Relaxed structures from a DFT study of the aqueous cleavage of the Si-O bond of Si(OH)2F-OSiH3 (a cluster model of SiO2) by water (helped by ethylenediamine); 3 further explicit waters

They can include metastable forms and fragments. Learned potentials proposed many of the starting structures.

The reactants' complex (2 C, 1 F, 21 H, 2 N, 7 O and 2 Si atoms, singlet), relaxed in B3LYP-D4 in a continuum of water:
35
pbc="F F F"
O -0.794 -1.892 0.068
Si -1.151 -0.722 1.15
O -0.713 0.74 0.726
F -2.768 -0.765 1.365
O -0.536 -1.234 2.573
Si 0.105 -0.849 4.035
O -2.42 2.618 -0.085
N -1.263 -1.357 -2.493
C -1.378 0.077 -2.805
C -0.033 0.784 -2.853
N 0.731 0.688 -1.577
O 3.154 -0.429 1.355
O 1.512 1.709 1.781
O 1.934 -1.791 -0.71
H -2.167 -1.809 -2.646
H -0.975 -1.696 -0.928
H -0.463 -1.767 5.051
H -0.222 0.551 4.398
H 1.577 -1.017 3.993
H 2.58 0.363 1.528
H -1.799 1.911 0.248
H 1.054 -2.027 -0.351
H 0.646 1.392 1.388
H -2.019 0.546 -2.043
H -1.858 0.25 -3.783
H 0.602 0.373 -3.652
H -0.2 1.849 -3.061
H 1.476 1.391 -1.549
H 0.124 0.822 -0.715
H 3.147 -0.925 2.188
H -0.611 -1.812 -3.138
H 1.773 2.473 1.245
H 1.195 -0.238 -1.448
H 2.397 -1.355 0.046
H -2.637 3.146 0.697

The products' complex (2 C, 1 F, 21 H, 2 N, 7 O and 2 Si atoms, singlet), relaxed in B3LYP-D4 in a continuum of water:
35
pbc="F F F"
O -2.154 2.105 -0.666
Si -1.594 1.734 0.838
O -2.458 0.5 1.484
F -2.035 3.023 1.724
O -1.936 -1.699 0.148
Si -2.651 -3.12 0.431
O 3.866 1.663 0.047
N 0.606 -1.154 0.788
C 1.606 -1.316 -0.298
C 1.278 -0.485 -1.527
N 1.443 0.975 -1.287
O -0.022 1.519 0.887
O 2.18 2.243 2.124
O -2.335 -0.25 -2.02
H -2.26 1.315 -1.257
H -2.314 -0.389 1.029
H -3.732 -3.023 1.46
H -1.685 -4.147 0.928
H -3.286 -3.693 -0.796
H 3.329 1.945 0.832
H 4.324 2.464 -0.249
H -0.371 -1.489 0.501
H 0.471 -0.143 1.045
H 2.596 -1.053 0.1
H 1.623 -2.375 -0.588
H 1.956 -0.776 -2.339
H 0.245 -0.656 -1.858
H 2.413 1.213 -0.981
H 1.233 1.51 -2.136
H 0.798 1.31 -0.504
H 1.292 2.034 1.704
H 2.131 3.175 2.382
H 0.89 -1.673 1.625
H -2.212 -0.866 -1.232
H -3.233 -0.422 -2.339

An intermediate (2 C, 1 F, 21 H, 2 N, 7 O and 2 Si atoms, singlet), relaxed in B3LYP-D4 in a continuum of water:
35
pbc="F F F"
O -3.219 0.986 0.946
Si -1.568 1.221 0.714
O -0.54 1.555 2.025
F -1.82 2.926 0.588
O -1.313 -0.528 0.928
Si -2.306 -1.704 1.486
O 2.782 0.643 -0.965
N 1.247 -1.37 0.247
C 1.161 -2.466 -0.763
C -0.023 -2.3 -1.705
N -0.088 -0.957 -2.291
O -0.905 1.232 -0.818
O 1.255 3.581 1.662
O 1.251 2.885 -1.051
H -3.731 1.807 0.934
H -0.163 0.755 2.417
H -2.87 -1.39 2.824
H -1.48 -2.936 1.613
H -3.424 -2.005 0.556
H 3.587 0.833 -0.459
H 2.289 1.506 -1.004
H 1.785 -1.672 1.066
H 0.299 -1.061 0.576
H 2.111 -2.47 -1.318
H 1.07 -3.42 -0.228
H 0.061 -3.098 -2.464
H -0.961 -2.479 -1.159
H 0.771 -0.75 -2.807
H -0.843 -0.924 -2.979
H -0.609 0.375 -1.243
H 2.074 3.335 2.118
H 0.619 2.848 1.864
H 1.748 -0.54 -0.154
H 1.333 3.231 -0.133
H 0.416 2.352 -1.023

An intermediate (2 C, 1 F, 21 H, 2 N, 7 O and 2 Si atoms, singlet), relaxed in B3LYP-D4 in a continuum of water:
35
pbc="F F F"
O -2.407 1.635 0.633
Si -0.928 1.181 1.328
O -0.838 0.729 2.961
F -0.74 2.884 1.86
O -1.328 -0.527 0.931
Si -2.779 -1.254 0.76
O 0.116 1.649 -3.415
N 0.957 -1.992 0.955
C 1.204 -2.549 -0.407
C 0.598 -1.707 -1.517
N 1.099 -0.314 -1.535
O 0.446 1.22 0.452
O 2.611 0.254 1.522
O 0.696 3.188 -1.239
H -2.588 2.578 0.751
H -0.648 1.493 3.524
H -3.738 -0.902 1.841
H -2.549 -2.725 0.817
H -3.426 -0.961 -0.547
H -0.844 1.609 -3.541
H 0.251 2.292 -2.67
H 1.015 -2.73 1.664
H 0.008 -1.525 1.024
H 2.291 -2.653 -0.536
H 0.754 -3.549 -0.452
H 0.839 -2.187 -2.475
H -0.495 -1.661 -1.426
H 2.124 -0.286 -1.594
H 0.732 0.211 -2.353
H 0.784 0.283 -0.655
H 1.794 0.746 1.184
H 2.666 0.458 2.467
H 1.659 -1.26 1.213
H 0.078 3.895 -1.002
H 0.584 2.479 -0.521
